Relaxed crystal structures

SnTa2O6 (P2/c), relaxed in r2SCAN:
{"group": "P2/c", "cell": {"a": 8.952, "b": 4.915, "c": 6.004, "beta": 94.27}, "sites": [["Sn", "2e", 0, 0.2139, 0.25], ["Ta", "4g", 0.3402, 0.0742, 0.6068], ["O", "4g", 0.1303, 0.1086, 0.6049], ["O", "4g", 0.3164, 0.2385, 0.3004], ["O", "4g", 0.421, 0.208, 0.9065]]}

SnTa2O6 (Pc), relaxed in r2SCAN:
{"group": "Pc", "cell": {"a": 9.365, "b": 4.864, "c": 5.68, "beta": 111.2}, "sites": [["Sn", "2a", 0.0173, 0.7285, 0.064], ["Ta", "2a", 0.3281, 0.7538, 0.6189], ["Ta", "2a", 0.643, 0.745, 0.4686], ["O", "2a", 0.1301, 0.9086, 0.4422], ["O", "2a", 0.818, 0.5587, 0.6064], ["O", "2a", 0.2512, 0.4859, 0.3076], ["O", "2a", 0.6912, 0.0191, 0.7415], ["O", "2a", 0.4118, 0.9579, 0.3619], ["O", "2a", 0.5281, 0.5426, 0.692]]}

SnTa2O6 (C2/c), relaxed in HSEsol:
{"group": "C2/c", "cell": {"a": 17.11, "b": 4.834, "c": 5.513, "beta": 91.28}, "sites": [["Sn", "4e", 0, 0.2307, 0.25], ["Ta", "8f", 0.3303, 0.2566, 0.3371], ["O", "8f", 0.4271, 0.4215, 0.4068], ["O", "8f", 0.3563, 0.0402, 0.0719], ["O", "8f", 0.2191, 0.0621, 0.3525]]}

SnTa2O6 (P4), relaxed in r2SCAN:
{"group": "P4", "cell": {"a": 12.771, "c": 3.886}, "sites": [["Sn", "1a", 0, 0, 0.15], ["Sn", "4d", 0.2245, 0.7123, 0.0165], ["Ta", "2c", 0, 0.5, 0.485], ["Ta", "4d", 0.067, 0.2181, 0.5223], ["Ta", "4d", 0.7092, 0.5584, 0.5146], ["O", "2c", 0, 0.5, 0.0081], ["O", "4d", 0.0988, 0.2071, 0.0135], ["O", "4d", 0.7082, 0.5973, 0.014], ["O", "4d", 0.2793, 0.7817, 0.5128], ["O", "4d", 0.3441, 0.0014, 0.5173], ["O", "4d", 0.4944, 0.8452, 0.5134], ["O", "4d", 0.1372, 0.0592, 0.4886], ["O", "4d", 0.5705, 0.6452, 0.5137]]}

SnTa2O6 (R3m), relaxed in r2SCAN:
{"group": "R3m", "cell": {"a": 10.593, "c": 11.371}, "sites": [["Sn", "3a", 0, 0, 0.015], ["Sn", "3a", 0, 0, 0.2952], ["Sn", "3a", 0, 0, 0.632], ["Ta", "18c", 0.0153, 0.3349, 0.1608], ["O", "9b", 0.0898, 0.9102, 0.1447], ["O", "9b", 0.1546, 0.8454, 0.7989], ["O", "9b", 0.1806, 0.8194, 0.527], ["O", "9b", 0.2342, 0.7658, 0.1925], ["O", "18c", 0.0522, 0.3802, 0.9974]]}

SnTa2O6 (Cm), relaxed in r2SCAN:
{"group": "Cm", "cell": {"a": 9.834, "b": 10.639, "c": 7.219, "beta": 97.16}, "sites": [["Sn", "2a", 0.015, 0, 0.015], ["Sn", "2a", 0.3596, 0, 0.2278], ["Sn", "2a", 0.617, 0, 0.6195], ["Ta", "4b", -0.0073, 0.1744, 0.4641], ["Ta", "4b", 0.1474, 0.3239, 0.1654], ["Ta", "4b", 0.3172, 0.1527, 0.8067], ["O", "2a", 0.2236, 0, 0.9414], ["O", "4b", 0.074, 0.1475, 0.2199], ["O", "2a", 0.9471, 0, 0.4768], ["O", "4b", 0.7116, 0.233, 0.9442], ["O", "2a", 0.6885, 0, 0.1545], ["O", "4b", 0.4267, 0.2671, 0.6935], ["O", "2a", 0.4111, 0, 0.7075], ["O", "4b", 0.0556, 0.3566, 0.4115], ["O", "4b", 0.8152, 0.2113, 0.3217], ["O", "4b", 0.954, 0.3654, 0.0442], ["O", "4b", 0.1716, 0.1454, 0.6097]]}

SnTa2O6 (Cm), relaxed in HSEsol:
{"group": "Cm", "cell": {"a": 9.768, "b": 10.557, "c": 7.169, "beta": 97.22}, "sites": [["Sn", "2a", 0.015, 0, 0.015], ["Sn", "2a", 0.36, 0, 0.2287], ["Sn", "2a", 0.6168, 0, 0.6202], ["Ta", "4b", -0.0076, 0.1745, 0.4646], ["Ta", "4b", 0.1472, 0.3237, 0.1661], ["Ta", "4b", 0.317, 0.1525, 0.8073], ["O", "2a", 0.224, 0, 0.9416], ["O", "4b", 0.0735, 0.1474, 0.2201], ["O", "2a", 0.9461, 0, 0.4759], ["O", "4b", 0.7113, 0.2331, 0.9444], ["O", "2a", 0.6885, 0, 0.1561], ["O", "4b", 0.4267, 0.2671, 0.694], ["O", "2a", 0.4111, 0, 0.7077], ["O", "4b", 0.0556, 0.3566, 0.4115], ["O", "4b", 0.815, 0.2125, 0.322], ["O", "4b", 0.954, 0.3656, 0.0445], ["O", "4b", 0.1712, 0.1451, 0.6101]]}
